Relaxed point defects in Nb2Ni5Na4O12 (P2)

Each is one defect in a periodic cell, named by the atoms that it adds and removes. Nearby atoms may have rearranged, and its site needn't be the most stable one. Unless it was free, the lattice is the bulk crystal's, which may come from another functional.

One Ni vacancy (Na16Nb8Ni19O48), relaxed in r2SCAN+U:
91
Lattice="-10.3501 0 -0.0347 -13.7726 0 10.3843 10.3089 9.2159 -15.6111" pbc="T T T"
O 8.571 9.105 -14.616
O 3.482 9.163 -14.582
Na 4.278 7.701 -13.023
O -2.579 7.772 -11.506
O 2.461 7.777 -11.483
O -5.276 9.163 -11.499
O -0.013 9.105 -11.431
Ni -1.727 6.159 -10.461
Ni 3.404 6.193 -10.469
Ni -4.351 7.673 -10.452
Ni 0.816 7.711 -10.461
O 1.555 6.209 -9.517
O -6.104 7.732 -9.392
O -0.8 7.713 -9.424
O -3.442 5.987 -9.261
O -3.398 9.142 -9.334
O 1.777 9.161 -9.31
Na -5.277 6.193 -7.862
Na 0.06 6.194 -7.803
Na -7.783 7.548 -7.849
Na -2.607 7.606 -7.832
O -4.373 4.606 -6.397
O -1.775 5.987 -6.401
O -12.168 9.142 -6.363
O -6.991 9.16 -6.353
O -9.462 7.733 -6.307
O 0.755 4.643 -6.232
O -4.414 7.713 -6.241
O -6.773 6.209 -6.145
Ni -3.47 3.092 -5.216
Ni 1.711 3.082 -5.163
Nb -6.064 4.581 -5.239
Nb -0.876 4.603 -5.206
Ni -8.623 6.19 -5.193
Ni -3.49 6.162 -5.199
Ni -11.216 7.673 -5.244
Ni -6.031 7.712 -5.201
O -12.988 7.771 -4.191
O -7.678 7.775 -4.182
O -0.038 3.221 -4.052
O -2.588 4.621 -4.059
O -5.15 3.291 -4.031
O -7.785 4.62 -4.046
O -10.363 6.021 -4.039
O -5.13 5.964 -3.988
Na -12.117 6.267 -2.655
Na -14.669 7.673 -2.656
Na -6.892 2.905 -2.641
Na -1.746 2.905 -2.604
Ni -9.493 4.563 -2.644
Ni -4.318 4.586 -2.625
Na -6.872 6.266 -2.625
O -13.859 5.964 -1.291
O -8.601 3.219 -1.191
O -3.488 3.291 -1.214
O -11.208 4.621 -1.233
O -6.053 4.62 -1.186
O -8.626 6.021 -1.24
O -0.861 1.448 -1.082
O -6.059 1.503 -1.097
Nb -10.292 0.103 -0.05
Nb -5.175 0.125 -0.074
Ni -2.615 1.49 -0.075
Ni -10.349 3.083 -0.081
Ni -7.751 1.517 -0.015
Ni -5.169 3.091 -0.028
Nb -12.923 4.581 -0.044
Nb -7.763 4.604 -0.042
O -12.15 3.135 0.888
O -9.503 1.497 1.025
O -4.313 1.505 1.016
O -9.394 4.643 0.987
O -6.907 3.234 1.12
O -14.62 4.605 1.118
Ni -16.378 4.52 2.547
Na -13.829 0.094 2.559
Na -8.584 0.094 2.581
Na -13.645 2.961 2.567
Na -8.766 2.962 2.572
O -15.503 3.233 4.02
O -12.908 1.495 4.115
O -7.748 1.505 4.158
O -10.262 3.134 4.253
Nb -17.237 0.128 5.213
Nb -12.12 0.101 5.19
Ni -14.66 1.516 5.156
Ni -9.448 1.49 5.25
O -16.351 1.504 6.237
O -11.2 1.448 6.257
Na -20.671 0.024 7.749
Na -15.514 0.024 7.775
